Relaxed point defects in Ca4NiO6 (R-3c)

Each is one defect in a periodic cell, named by the atoms that it adds and removes. Nearby atoms may have rearranged, and its site needn't be the most stable one. Unless it was free, the lattice is the bulk crystal's, which may come from another functional.

Ca in place of one O atom (Ca33Ni8O47, charge +2), loosely relaxed in r2SCAN:
88
Lattice="0 0 -11.0752 -9.0933 5.25 -3.6917 9.0933 5.25 -3.6917" pbc="T T T"
O -0.362 9.191 -17.166
Ca -1.641 7.442 -15.708
O 5.15 6.41 -15.567
O -3.923 6.424 -15.544
O 3.052 8.074 -15.489
Ca 6.115 4.856 -14.289
O -5.185 4.121 -13.953
O -0.928 9.226 -14.026
Ca 1.202 7.873 -13.892
Ca -2.791 4.939 -13.847
Ca -4.622 7.764 -13.832
Ca 4.628 7.812 -13.82
O -0.544 3.793 -13.662
O 1.587 5.463 -13.685
O -0.935 6.459 -13.702
Ni 0.043 10.46 -12.977
Ca -8.265 5.601 -12.217
O 3.069 7.654 -12.175
Ca -1.625 2.34 -12.056
O -3.505 6.647 -12.146
O 5.59 6.617 -12.091
Ca 7.364 5.168 -12.004
Ca 0.035 5.317 -12.026
Ca 3.422 5.261 -12.008
Ca -1.651 8.174 -12.009
O 3.041 2.897 -11.879
O -3.482 3.791 -11.815
O 5.56 3.834 -11.835
Ca -5.379 5.136 -11.836
O 0.607 9.033 -11.839
Ni -4.467 7.865 -11.039
Ca 1.142 2.829 -10.358
O -0.92 4.073 -10.355
O 1.598 5.115 -10.357
O -7.453 4.951 -10.296
O -0.553 6.734 -10.315
Ca 1.735 7.617 -10.165
Ca -2.756 5.568 -10.123
O -0.882 1.26 -9.971
O -5.057 6.426 -9.964
O 3.938 6.508 -9.909
O -2.925 8.235 -9.922
Ca 6.021 5.622 -9.799
Ni 0.056 5.283 -9.242
O 2.565 1.593 -9.1
O 5.012 4.042 -8.533
O -3.885 4.054 -8.497
O 1.092 9.311 -8.402
Ca -1.622 3.004 -8.308
Ca -6.189 4.936 -8.322
Ca 2.862 5.064 -8.287
Ca -4.534 7.851 -8.337
Ca -1.073 7.874 -8.294
O 0.7 3.807 -8.177
O 7.587 5.482 -8.155
O -1.487 5.464 -8.125
O 0.989 6.504 -8.115
Ni -4.499 2.648 -7.361
O -0.504 1.343 -6.832
O 3.61 6.655 -6.66
O -2.938 7.675 -6.681
O -5.469 6.655 -6.65
Ca -9.042 5.22 -6.472
Ca 0.045 5.194 -6.475
Ca -3.338 5.26 -6.484
Ca 5.737 5.262 -6.515
Ca 1.71 8.047 -6.464
Ca 1.735 2.324 -6.441
O 3.537 3.8 -6.347
O -5.467 3.912 -6.32
O -2.966 2.857 -6.231
Ni -4.5 7.889 -5.567
O 7.499 4.863 -4.962
O 1.001 3.982 -4.809
O -1.508 5 -4.808
O 0.627 6.649 -4.829
Ca -1.125 2.611 -4.632
Ca -4.571 2.769 -4.588
Ca 2.864 5.519 -4.631
Ca -6.198 5.618 -4.647
O 0.985 1.217 -4.496
Ni 0.043 5.221 -3.707
O -2.99 2.422 -2.989
O 3.985 4.078 -2.995
Ca 1.712 2.914 -2.796
Ni -4.526 2.618 -1.853
O 0.642 1.44 -1.126
Ni 0.03 0.024 -0.028

Ca in place of one O atom (Ca33Ni8O47, charge +4), loosely relaxed in r2SCAN:
88
Lattice="0 0 -11.0752 -9.0933 5.25 -3.6917 9.0933 5.25 -3.6917" pbc="T T T"
O -0.307 9.234 -17.19
Ca -1.656 7.423 -15.7
O -3.916 6.42 -15.565
O 3.048 8.066 -15.499
Ca 5.998 4.877 -14.183
O -5.231 4.12 -13.966
O -0.91 9.213 -14.038
Ca -2.798 4.919 -13.873
Ca -4.585 7.775 -13.856
Ca 1.199 7.864 -13.896
Ca 4.614 7.819 -13.824
O -0.542 3.772 -13.664
O 1.569 5.458 -13.681
O -0.959 6.442 -13.707
Ni 0.051 10.454 -12.986
Ca -8.162 5.689 -12.178
O -3.514 6.637 -12.156
O 3.067 7.641 -12.182
O 5.605 6.602 -12.126
Ca -1.637 2.38 -12.046
Ca 7.424 5.165 -12.003
Ca 0.012 5.318 -12.029
Ca 3.386 5.259 -12.001
Ca -1.638 8.156 -12.044
O 3.031 2.841 -11.867
O 5.557 3.846 -11.856
O -3.492 3.789 -11.828
Ca -5.358 5.123 -11.83
O 0.604 9.036 -11.838
Ni -4.491 7.845 -11.061
O -0.917 4.063 -10.351
O 1.579 5.129 -10.362
Ca 1.182 2.872 -10.304
O -7.442 4.939 -10.294
O -0.582 6.75 -10.314
Ca 1.722 7.595 -10.201
Ca -2.753 5.554 -10.129
O -0.767 1.269 -9.967
O -5.036 6.421 -9.963
O -3.001 8.168 -10.02
O 3.937 6.486 -9.925
Ca 6.019 5.614 -9.826
Ni 0.036 5.296 -9.241
O 2.705 1.856 -8.782
O -3.887 4.043 -8.498
O 5.016 4.029 -8.524
O 1.006 9.316 -8.407
Ca -1.632 3.011 -8.3
Ca -6.185 4.919 -8.324
Ca 2.841 5.054 -8.304
Ca -4.544 7.838 -8.326
Ca -1.08 7.829 -8.273
O 0.674 3.833 -8.182
O 7.582 5.47 -8.161
O -1.5 5.48 -8.125
O 0.967 6.521 -8.119
Ni -4.5 2.631 -7.374
O -0.474 1.336 -6.854
O -5.462 6.642 -6.661
O 3.618 6.634 -6.664
O -2.938 7.714 -6.693
Ca -9.038 5.244 -6.525
Ca -3.323 5.246 -6.501
Ca 0.036 5.196 -6.472
Ca 5.687 5.289 -6.547
Ca 1.736 2.357 -6.416
Ca 1.726 8.004 -6.449
O 3.575 3.798 -6.349
O -5.478 3.887 -6.319
O -2.967 2.836 -6.244
Ni -4.507 7.878 -5.572
Ni 4.561 7.861 -5.552
O 1.007 3.988 -4.813
O -1.513 4.988 -4.814
O 7.583 4.996 -4.804
O 0.611 6.652 -4.828
Ca -6.143 5.573 -4.73
Ca -1.134 2.609 -4.645
Ca -4.567 2.744 -4.599
Ca 2.846 5.528 -4.616
O 0.988 1.214 -4.499
O 5.155 6.399 -4.5
Ni 9.053 5.256 -3.769
Ni 0.034 5.214 -3.709
O -2.996 2.41 -2.987
O 3.934 4.058 -2.991
Ca 1.717 2.932 -2.81
O 0.688 1.386 -1.064

Ca in place of one O atom (Ca33Ni8O47, charge +3, atomic moments summing to 0.9 μB), loosely relaxed in r2SCAN:
88
Lattice="0 0 -11.0752 -9.0933 5.25 -3.6917 9.0933 5.25 -3.6917" pbc="T T T"
O -0.353 9.193 -17.178
Ca -1.641 7.435 -15.712
O 5.146 6.413 -15.567
O -3.919 6.425 -15.548
O 3.049 8.073 -15.491
Ca 6.08 4.868 -14.263
O -5.197 4.122 -13.956
O -0.907 9.225 -14.038
Ca -2.789 4.929 -13.859
Ca 1.208 7.873 -13.896
Ca -4.615 7.768 -13.848
Ca 4.625 7.813 -13.819
O -0.542 3.79 -13.659
O 1.584 5.467 -13.683
O -0.942 6.456 -13.703
Ni 0.051 10.463 -12.982
Ca -8.251 5.607 -12.208
O 3.069 7.651 -12.174
O 5.594 6.615 -12.095
O -3.506 6.658 -12.138
Ca -1.627 2.356 -12.048
Ca 7.373 5.164 -12.006
Ca 0.034 5.32 -12.025
Ca 3.415 5.263 -12.005
Ca -1.623 8.167 -12.038
O 3.04 2.886 -11.875
O -3.487 3.797 -11.817
O 5.558 3.837 -11.844
Ca -5.382 5.125 -11.839
O 0.614 9.038 -11.843
Ni -4.447 7.867 -11.031
O -0.914 4.068 -10.354
O 1.595 5.127 -10.355
Ca 1.154 2.847 -10.344
O -7.438 4.964 -10.294
O -0.569 6.741 -10.311
Ca 1.731 7.614 -10.174
Ca -2.749 5.538 -10.127
O -0.868 1.252 -9.976
O -5.046 6.441 -9.979
O -2.976 8.19 -9.983
O 3.94 6.502 -9.909
Ca 6.027 5.632 -9.804
Ni 0.051 5.287 -9.24
O 2.585 1.642 -9.035
O 5.018 4.032 -8.518
O -3.891 4.055 -8.497
O 1.072 9.314 -8.398
Ca -1.625 3.004 -8.303
Ca -6.193 4.924 -8.309
Ca 2.855 5.079 -8.294
Ca -4.55 7.839 -8.315
Ca -1.065 7.853 -8.271
O 0.7 3.818 -8.177
O 7.588 5.472 -8.159
O -1.491 5.466 -8.126
O 0.98 6.51 -8.113
Ni -4.5 2.645 -7.363
O -0.498 1.344 -6.839
O 3.619 6.646 -6.659
O -2.942 7.685 -6.691
O -5.471 6.649 -6.648
Ca -9.038 5.228 -6.488
Ca 0.041 5.194 -6.472
Ca -3.332 5.254 -6.486
Ca 5.745 5.293 -6.511
Ca 1.716 8.028 -6.459
Ca 1.722 2.331 -6.437
O 3.564 3.789 -6.356
O -5.471 3.905 -6.315
O -2.964 2.853 -6.233
Ni -4.503 7.886 -5.568
O 7.508 4.893 -4.931
O 1.009 3.984 -4.811
O -1.507 4.996 -4.807
O 0.624 6.648 -4.828
Ca -6.181 5.608 -4.668
Ca -1.127 2.613 -4.627
Ca -4.569 2.767 -4.589
Ca 2.859 5.529 -4.619
O 0.985 1.222 -4.497
Ni 9.057 5.252 -3.76
Ni 0.044 5.22 -3.706
O -2.991 2.423 -2.986
O 3.968 4.072 -2.996
Ca 1.712 2.923 -2.793
Ni -4.529 2.62 -1.855
O 0.65 1.42 -1.098

Ca in place of one Ni atom (Ca33Ni7O48, charge -2), loosely relaxed in r2SCAN:
88
Lattice="0 0 -11.0752 -9.0933 5.25 -3.6917 9.0933 5.25 -3.6917" pbc="T T T"
O -0.564 8.781 -17.179
Ca -1.682 7.559 -15.688
Ca 0.004 10.492 -15.708
O -3.984 6.411 -15.514
O 5.088 6.427 -15.507
O 3.009 8.118 -15.506
O -0.982 9.283 -14.012
Ca -2.85 4.954 -13.853
Ca 6.216 4.958 -13.857
Ca 1.168 7.883 -13.855
Ca -4.552 7.864 -13.847
O -0.652 3.846 -13.696
O 1.549 5.459 -13.653
O -0.948 6.49 -13.654
O -7.326 5.62 -13.484
O -3.585 6.639 -12.193
O 5.44 6.616 -12.159
O 2.996 7.679 -12.192
Ca -1.694 2.34 -11.994
Ca 0.006 5.224 -12.001
Ca -5.706 5.262 -12
Ca 3.378 5.257 -12.002
Ca -1.686 8.179 -11.989
O 3.024 2.888 -11.816
O -3.555 3.847 -11.828
O 5.524 3.844 -11.819
O 0.56 9.044 -11.828
Ni 4.546 7.874 -11.078
O -0.987 4.052 -10.333
O -7.549 5 -10.323
O 1.552 4.998 -10.333
O -0.565 6.697 -10.345
Ca -4.529 2.627 -10.155
Ca 1.185 2.639 -10.162
Ca -2.862 5.555 -10.156
Ca 6.244 5.553 -10.163
Ca 1.704 7.577 -10.158
O -5.153 6.432 -9.968
O 3.951 6.423 -9.967
O -3.011 8.012 -9.997
O -1.203 1.339 -9.788
Ni 0.002 5.249 -9.232
O 1.208 9.161 -8.673
O 3.013 2.487 -8.468
O -3.951 4.075 -8.497
O 5.154 4.068 -8.495
Ca -1.704 2.925 -8.303
Ca -6.243 4.948 -8.297
Ca 2.863 4.944 -8.304
Ca -1.184 7.862 -8.307
Ca 4.53 7.871 -8.308
O 0.568 3.8 -8.122
O -1.548 5.503 -8.131
O 7.552 5.501 -8.138
O 0.987 6.448 -8.13
Ni 4.547 2.625 -7.386
O -0.558 1.454 -6.637
O -5.522 6.657 -6.644
O 3.557 6.653 -6.635
O -3.018 7.609 -6.648
Ca 1.687 2.321 -6.475
Ca -3.376 5.242 -6.465
Ca 5.707 5.238 -6.464
Ca -0.002 5.269 -6.464
Ca 1.697 8.163 -6.467
O -2.997 2.82 -6.272
O -5.438 3.883 -6.304
O 3.587 3.859 -6.269
Ni 0.001 0 -5.539
Ni -4.544 7.875 -5.541
O 7.327 4.879 -4.98
O 0.952 4.009 -4.807
O -1.548 5.042 -4.812
O 0.652 6.651 -4.769
Ca -1.168 2.619 -4.613
Ca 4.558 2.634 -4.616
Ca -6.213 5.541 -4.608
Ca 2.852 5.547 -4.611
O 0.983 1.218 -4.449
Ca -9.092 5.249 -3.695
Ni 0 5.249 -3.694
O -3.006 2.382 -2.958
O -5.085 4.074 -2.957
O 3.986 4.088 -2.951
Ca 0 0.002 -2.755
Ca 1.683 2.941 -2.772
Ni -4.545 2.625 -1.849
O 0.562 1.718 -1.287

Ca in place of one Ni atom (Ca33Ni7O48, charge -1, atomic moments summing to 0.9 μB), loosely relaxed in r2SCAN:
88
Lattice="0 0 -11.0752 -9.0933 5.25 -3.6917 9.0933 5.25 -3.6917" pbc="T T T"
O -0.557 8.792 -17.197
Ca -1.681 7.553 -15.676
O -3.971 6.418 -15.514
O 5.1 6.424 -15.51
O 3.008 8.114 -15.507
O -0.986 9.281 -14.011
Ca -2.85 4.956 -13.853
Ca 6.187 4.952 -13.856
Ca 1.17 7.877 -13.851
Ca -4.541 7.872 -13.846
O -0.643 3.844 -13.694
O 1.548 5.457 -13.653
O -0.951 6.49 -13.658
O -7.354 5.63 -13.479
O -3.58 6.644 -12.189
O 3 7.676 -12.19
O 5.44 6.615 -12.149
Ca -1.711 2.369 -12.002
Ca -0.002 5.234 -12.003
Ca 9.08 5.246 -11.991
Ca -5.699 5.253 -11.983
Ca 3.363 5.255 -11.998
Ca -1.683 8.176 -11.989
O 3.018 2.873 -11.817
O -3.564 3.852 -11.827
O 5.518 3.851 -11.826
O 0.564 9.043 -11.828
O -0.977 4.043 -10.331
O -7.553 5 -10.329
O 1.55 5.009 -10.336
O -0.572 6.697 -10.339
Ca -4.531 2.625 -10.157
Ca 1.199 2.668 -10.155
Ca -2.861 5.549 -10.161
Ca 6.242 5.554 -10.152
Ca 1.697 7.561 -10.171
O -5.147 6.429 -9.972
O 3.949 6.428 -9.966
O -3.013 8.026 -9.988
O -1.224 1.329 -9.8
Ni 0.001 5.249 -9.232
O 1.225 9.17 -8.664
O 3.016 2.473 -8.475
O -3.946 4.07 -8.497
O 5.15 4.071 -8.492
Ca -1.695 2.938 -8.292
Ca -6.24 4.946 -8.312
Ca 2.863 4.951 -8.304
Ca -1.197 7.829 -8.308
Ca 4.532 7.875 -8.306
O 0.574 3.802 -8.125
O -1.549 5.489 -8.128
O 7.554 5.5 -8.134
O 0.979 6.455 -8.133
Ni -4.546 2.625 -7.386
Ni 4.548 2.625 -7.386
O -0.562 1.457 -6.634
O -5.516 6.648 -6.638
O 3.567 6.647 -6.636
O -3.017 7.625 -6.647
Ca 1.685 2.323 -6.475
Ca -3.361 5.245 -6.466
Ca 5.702 5.247 -6.479
Ca -9.078 5.256 -6.472
Ca 0.004 5.265 -6.461
Ca 1.713 8.13 -6.462
O -2.998 2.824 -6.273
O -5.439 3.884 -6.314
O 3.582 3.856 -6.275
Ni 0.001 0 -5.54
O 7.356 4.866 -4.984
O 0.953 4.01 -4.806
O -1.546 5.042 -4.811
O 0.645 6.656 -4.77
Ca -1.169 2.622 -4.611
Ca 4.543 2.628 -4.619
Ca -6.186 5.546 -4.608
Ca 2.852 5.543 -4.611
O 0.988 1.218 -4.453
Ni 0.001 5.25 -3.694
O -3.007 2.386 -2.956
O -5.098 4.076 -2.953
O 3.972 4.081 -2.95
Ca 1.683 2.946 -2.789
Ni -4.546 2.625 -1.848
Ni 4.548 2.625 -1.849
O 0.558 1.71 -1.267
Ca 0.001 0.001 -0.003

Ni in place of one O atom (Ca32Ni9O47, charge +2, atomic moments summing to 1.9 μB), loosely relaxed in r2SCAN:
88
Lattice="0 0 -11.0752 -9.0933 5.25 -3.6917 9.0933 5.25 -3.6917" pbc="T T T"
O -0.496 9.121 -17.266
Ni 4.506 7.87 -16.588
O -3.99 6.433 -15.594
Ca -1.687 7.609 -15.646
O 2.992 8.011 -15.45
O 4.06 4.204 -14.015
Ni -6.96 5.144 -13.971
O -0.948 9.307 -14.025
O -5.325 4.194 -13.942
Ca -4.714 7.738 -13.857
Ca -2.869 4.981 -13.825
Ca 6.312 4.954 -13.764
Ca 4.597 7.765 -13.818
Ca 1.175 7.866 -13.817
O 1.523 5.455 -13.661
O -1.003 6.477 -13.668
O -0.62 3.804 -13.637
Ni 4.583 2.701 -12.967
Ni -0.002 10.484 -12.866
O -6.887 6.494 -12.818
O -3.652 6.624 -12.165
O 3.019 7.636 -12.194
O 5.547 6.635 -12.11
Ca -1.726 2.335 -12.045
Ca -0.025 5.301 -12.004
Ca 3.387 5.25 -11.977
Ca -1.729 8.176 -12.02
O 2.979 2.874 -11.926
O -3.581 3.812 -11.792
O 0.544 8.999 -11.778
O 5.483 3.82 -11.748
Ca -5.524 5.095 -11.625
Ni -0.034 0.045 -11.044
Ni -4.489 7.905 -11.035
Ca 1.008 2.794 -10.3
O -0.975 4.071 -10.324
O 1.557 5.092 -10.34
O -0.568 6.721 -10.288
O -7.529 4.995 -10.24
Ca 1.723 7.552 -10.218
Ca 6.198 5.521 -10.112
Ca -2.813 5.587 -10.106
Ca -0.014 10.423 -10.116
O -0.951 1.28 -9.957
O -5.12 6.512 -9.914
O 3.952 6.501 -9.937
O -2.858 8.203 -9.941
Ni 0.02 5.276 -9.221
O 4.975 4.028 -8.588
O -3.944 4.066 -8.535
Ca -1.684 2.915 -8.291
Ca -6.175 5 -8.34
Ca 2.865 5.1 -8.287
Ca -1.215 7.856 -8.258
Ca 0.106 0.108 -8.24
O 0.695 3.792 -8.154
O -1.525 5.457 -8.107
O 7.529 5.459 -8.083
O 0.931 6.521 -8.109
O 1.305 9.481 -8.085
Ni -4.536 2.652 -7.388
O -5.438 6.801 -6.834
O -0.563 1.471 -6.569
O 3.563 6.671 -6.648
O -2.935 7.732 -6.63
Ca -0.011 5.148 -6.452
Ca -3.292 5.296 -6.524
Ca 5.707 5.276 -6.537
Ca 1.678 2.303 -6.383
O 3.514 3.865 -6.366
O -3.021 2.911 -6.265
O -5.537 3.917 -6.348
Ca 1.581 7.852 -6.35
Ca -6.119 5.738 -5.093
O 0.951 3.995 -4.776
O -1.571 5.009 -4.784
O 7.54 4.974 -4.77
O 0.54 6.639 -4.783
Ca 4.636 2.801 -4.665
Ca -1.237 2.613 -4.589
Ca -4.627 2.764 -4.613
Ca 2.863 5.51 -4.573
O 5.158 6.414 -4.516
O 0.964 1.184 -4.35
Ni -0.035 5.231 -3.68
O -3.079 2.494 -2.977
Ca 1.631 2.969 -2.808
O 0.55 1.455 -1.112

Ni in place of one O atom (Ca32Ni9O47, charge +4), loosely relaxed in r2SCAN:
88
Lattice="0 0 -11.0752 -9.0933 5.25 -3.6917 9.0933 5.25 -3.6917" pbc="T T T"
O -0.562 9.063 -17.225
Ni 4.482 7.88 -16.579
O 5.167 6.456 -15.609
Ca -1.691 7.589 -15.638
O 2.984 8.006 -15.44
Ni -0.005 5.216 -14.742
Ni 8.923 5.176 -14.707
Ni -7.116 5.339 -14.248
O 4.043 4.197 -14.023
O -5.571 4.287 -13.978
O -0.93 9.316 -14.015
Ca -4.734 7.712 -13.883
Ca -2.853 5 -13.842
Ca 4.579 7.778 -13.803
Ca 1.183 7.866 -13.808
Ca 6.254 4.941 -13.712
O 1.54 5.462 -13.651
O -0.994 6.449 -13.657
O -0.552 3.729 -13.59
O -6.777 6.552 -12.942
O 3.016 7.631 -12.187
O 5.541 6.627 -12.111
O -3.624 6.652 -12.146
Ca -1.673 8.168 -12.064
Ca -1.773 2.399 -12.003
O 2.989 2.865 -11.952
Ca -0.013 5.295 -11.993
Ca 3.382 5.254 -11.959
O 0.868 1.222 -11.817
O -3.622 3.84 -11.809
O 0.562 9.027 -11.761
O 5.476 3.812 -11.749
Ca -5.591 5.101 -11.698
Ni -4.442 7.915 -11.032
O -0.985 4.051 -10.319
O 1.547 5.124 -10.322
O -0.615 6.727 -10.276
Ca 1.029 2.867 -10.236
O -7.52 5.035 -10.249
Ca 1.709 7.555 -10.215
Ca -2.827 5.523 -10.126
Ca 6.205 5.528 -10.113
O -2.947 8.199 -10.055
Ca 0.036 10.449 -10.103
O -1.012 1.215 -9.977
O -5.099 6.541 -9.963
O 3.959 6.494 -9.919
Ni -9.086 5.251 -9.161
Ni 0.001 5.283 -9.208
O 4.978 4.009 -8.577
O -3.936 4.056 -8.528
Ca -6.165 4.986 -8.358
Ca -1.698 2.909 -8.263
Ca 2.849 5.124 -8.296
Ca 0.088 0.107 -8.223
Ca -1.184 7.798 -8.219
O 0.695 3.808 -8.135
O -1.532 5.45 -8.104
O 7.544 5.457 -8.058
O 0.909 6.523 -8.097
O 1.189 9.375 -8.137
Ni -4.536 2.637 -7.384
O -5.423 6.801 -6.867
O -2.936 7.732 -6.651
O -0.558 1.478 -6.56
Ca 5.7 5.344 -6.57
O 3.567 6.675 -6.64
Ca -3.248 5.277 -6.54
Ca 1.664 2.322 -6.359
O -5.53 3.89 -6.373
O 3.571 3.856 -6.395
Ca -0.007 5.159 -6.434
O -3.026 2.897 -6.255
Ca 1.606 7.891 -6.344
Ca -5.984 5.663 -5.167
O 0.998 4.013 -4.783
O 7.511 4.949 -4.796
O -1.548 4.981 -4.759
O 0.545 6.64 -4.761
Ca 4.638 2.811 -4.65
Ca -1.229 2.615 -4.575
Ca -4.647 2.78 -4.61
Ca 2.858 5.544 -4.561
O -3.95 6.425 -4.534
O 0.976 1.203 -4.329
O -3.109 2.557 -2.965
Ca 1.721 3.011 -2.837
Ni 4.591 2.697 -1.901

Ni in place of one O atom (Ca32Ni9O47, charge +1, atomic moments summing to 0.9 μB), loosely relaxed in r2SCAN:
88
Lattice="0 0 -11.0752 -9.0933 5.25 -3.6917 9.0933 5.25 -3.6917" pbc="T T T"
O -0.503 9.129 -17.266
Ni 4.507 7.875 -16.585
O -3.987 6.427 -15.591
O 5.151 6.406 -15.569
Ca -1.683 7.628 -15.649
O 2.998 8.014 -15.44
O 4.055 4.192 -14.017
Ni -7.012 5.149 -13.96
O -0.949 9.308 -14.03
O -5.302 4.219 -13.942
Ca -2.87 4.982 -13.823
Ca 6.325 4.961 -13.801
Ca -4.746 7.692 -13.843
Ca 4.601 7.768 -13.812
Ca 1.173 7.869 -13.817
O 1.528 5.457 -13.661
O -0.995 6.481 -13.667
O -0.619 3.809 -13.646
Ni 4.578 2.694 -12.962
Ni -0.005 10.485 -12.87
O -6.812 6.551 -12.775
O -3.622 6.614 -12.163
O 3.022 7.634 -12.188
O 5.545 6.636 -12.101
Ca -1.717 2.313 -12.046
Ca 3.397 5.245 -11.974
Ca -0.019 5.29 -12.004
Ca -1.734 8.169 -12.025
O 2.979 2.876 -11.927
O -3.57 3.807 -11.784
O 0.54 9.003 -11.776
O 5.473 3.816 -11.746
Ca -5.539 5.093 -11.661
Ni -0.035 0.075 -11.054
Ni -4.501 7.882 -11.044
Ca 1.021 2.76 -10.293
O -0.969 4.074 -10.319
O 1.564 5.082 -10.339
O -0.56 6.724 -10.294
O -7.531 4.99 -10.24
Ca 1.724 7.557 -10.208
Ca 6.191 5.504 -10.118
Ca -2.813 5.582 -10.108
Ca -0.027 10.435 -10.103
O -0.959 1.301 -9.946
O -5.113 6.484 -9.911
O 3.953 6.501 -9.927
O -2.869 8.169 -9.948
Ni 0.024 5.279 -9.222
O 4.968 4.01 -8.593
O -3.942 4.064 -8.523
Ca 0.113 0.111 -8.26
Ca -1.679 2.915 -8.291
Ca -6.182 5.002 -8.329
Ca 2.872 5.1 -8.284
Ca -1.207 7.892 -8.259
O 0.693 3.802 -8.151
O -1.52 5.469 -8.109
O 7.522 5.457 -8.095
O 0.944 6.526 -8.116
O 1.277 9.468 -8.11
Ni -4.536 2.652 -7.376
O -5.443 6.786 -6.82
O -0.566 1.471 -6.577
O 3.563 6.67 -6.639
O -2.937 7.727 -6.629
Ca 0 5.176 -6.454
Ca -3.296 5.3 -6.518
Ca 5.727 5.266 -6.514
Ca 1.683 2.283 -6.426
O 3.503 3.845 -6.369
Ca 1.594 7.887 -6.356
O -3.022 2.912 -6.254
O -5.539 3.914 -6.339
Ca -6.139 5.729 -5.057
O 0.955 4.002 -4.782
O -1.566 5.016 -4.79
O 7.475 4.978 -4.832
O 0.548 6.653 -4.78
Ca 4.627 2.78 -4.66
Ca -1.23 2.613 -4.591
Ca -4.631 2.767 -4.594
Ca 2.863 5.521 -4.578
O 0.959 1.187 -4.36
Ni -0.031 5.237 -3.684
O -3.075 2.494 -2.972
Ca 1.634 2.959 -2.81
O 0.548 1.483 -1.14

Ni in place of one O atom (Ca32Ni9O47, charge -1, atomic moments summing to 0.9 μB), loosely relaxed in r2SCAN:
88
Lattice="0 0 -11.0752 -9.0933 5.25 -3.6917 9.0933 5.25 -3.6917" pbc="T T T"
O -0.449 9.098 -17.292
Ca -1.678 7.604 -15.678
O -3.983 6.409 -15.561
O 5.147 6.252 -15.44
O 2.982 8.037 -15.45
O -0.951 9.298 -14.052
O 3.983 4.124 -13.97
Ca 6.296 4.949 -13.828
Ca -2.874 4.965 -13.823
Ca -4.698 7.741 -13.833
Ca 4.605 7.731 -13.833
Ca 1.176 7.864 -13.839
O 1.527 5.474 -13.673
O -1.007 6.479 -13.68
O -0.599 3.802 -13.64
Ni -6.681 5.507 -13.624
Ni 4.558 2.656 -12.929
Ni -0.009 10.49 -12.896
O 3.021 7.621 -12.194
O -3.638 6.599 -12.145
O 5.571 6.631 -12.121
Ca -1.719 2.29 -12.023
Ca -0.011 5.313 -11.989
Ca -1.713 8.164 -11.99
O 2.974 2.826 -11.887
Ca 3.374 5.234 -11.949
O -3.561 3.802 -11.791
O 0.55 9.012 -11.803
O 5.472 3.812 -11.743
Ca -5.482 5.049 -11.505
Ni -4.518 7.88 -11.021
O 1.632 5.054 -10.405
O -0.585 6.821 -10.411
Ca 1.019 2.83 -10.277
O -0.979 4.073 -10.327
O -7.52 4.988 -10.265
Ca 1.662 7.569 -10.188
Ca 6.198 5.513 -10.13
Ca -2.765 5.618 -10.081
Ca -0.064 10.45 -10.145
O -0.871 1.263 -9.96
O -5.102 6.487 -9.851
O 3.986 6.484 -9.934
O -2.901 8.187 -9.922
Ni 0.005 5.286 -9.223
O 2.403 1.629 -8.848
O 4.972 4.018 -8.558
O -3.976 4.058 -8.549
O 1.031 9.296 -8.468
Ca 0.089 0.081 -8.261
Ca -1.646 2.945 -8.284
Ca -6.211 4.987 -8.308
Ca 2.824 5.057 -8.302
Ca -1.149 7.896 -8.321
O 0.675 3.727 -8.068
O -1.606 5.516 -8.051
O 7.496 5.465 -8.131
O 0.944 6.495 -8.121
Ni -4.533 2.64 -7.394
O -5.454 6.729 -6.77
O 3.555 6.648 -6.669
O -0.584 1.484 -6.624
O -2.956 7.739 -6.608
Ca 1.668 2.307 -6.476
Ca -0.018 5.187 -6.479
Ca -3.328 5.305 -6.525
Ca 5.692 5.273 -6.475
Ca 1.636 7.988 -6.462
O -5.524 3.883 -6.355
O -3.019 2.911 -6.27
O 3.502 3.843 -6.34
Ni 4.519 7.832 -5.508
Ca -6.238 5.607 -5.017
O 0.952 4.009 -4.777
O -1.565 5.005 -4.782
O 7.489 5.022 -4.835
O 0.555 6.666 -4.806
Ca -1.215 2.617 -4.603
Ca -4.614 2.736 -4.605
Ca 4.618 2.776 -4.622
Ca 2.861 5.539 -4.602
O 0.946 1.207 -4.389
Ni -0.024 5.24 -3.692
Ni -9.066 5.263 -3.715
O -5.494 4.28 -3.08
O -3.054 2.465 -2.984
Ca 1.664 2.958 -2.8
O 0.618 1.446 -1.132
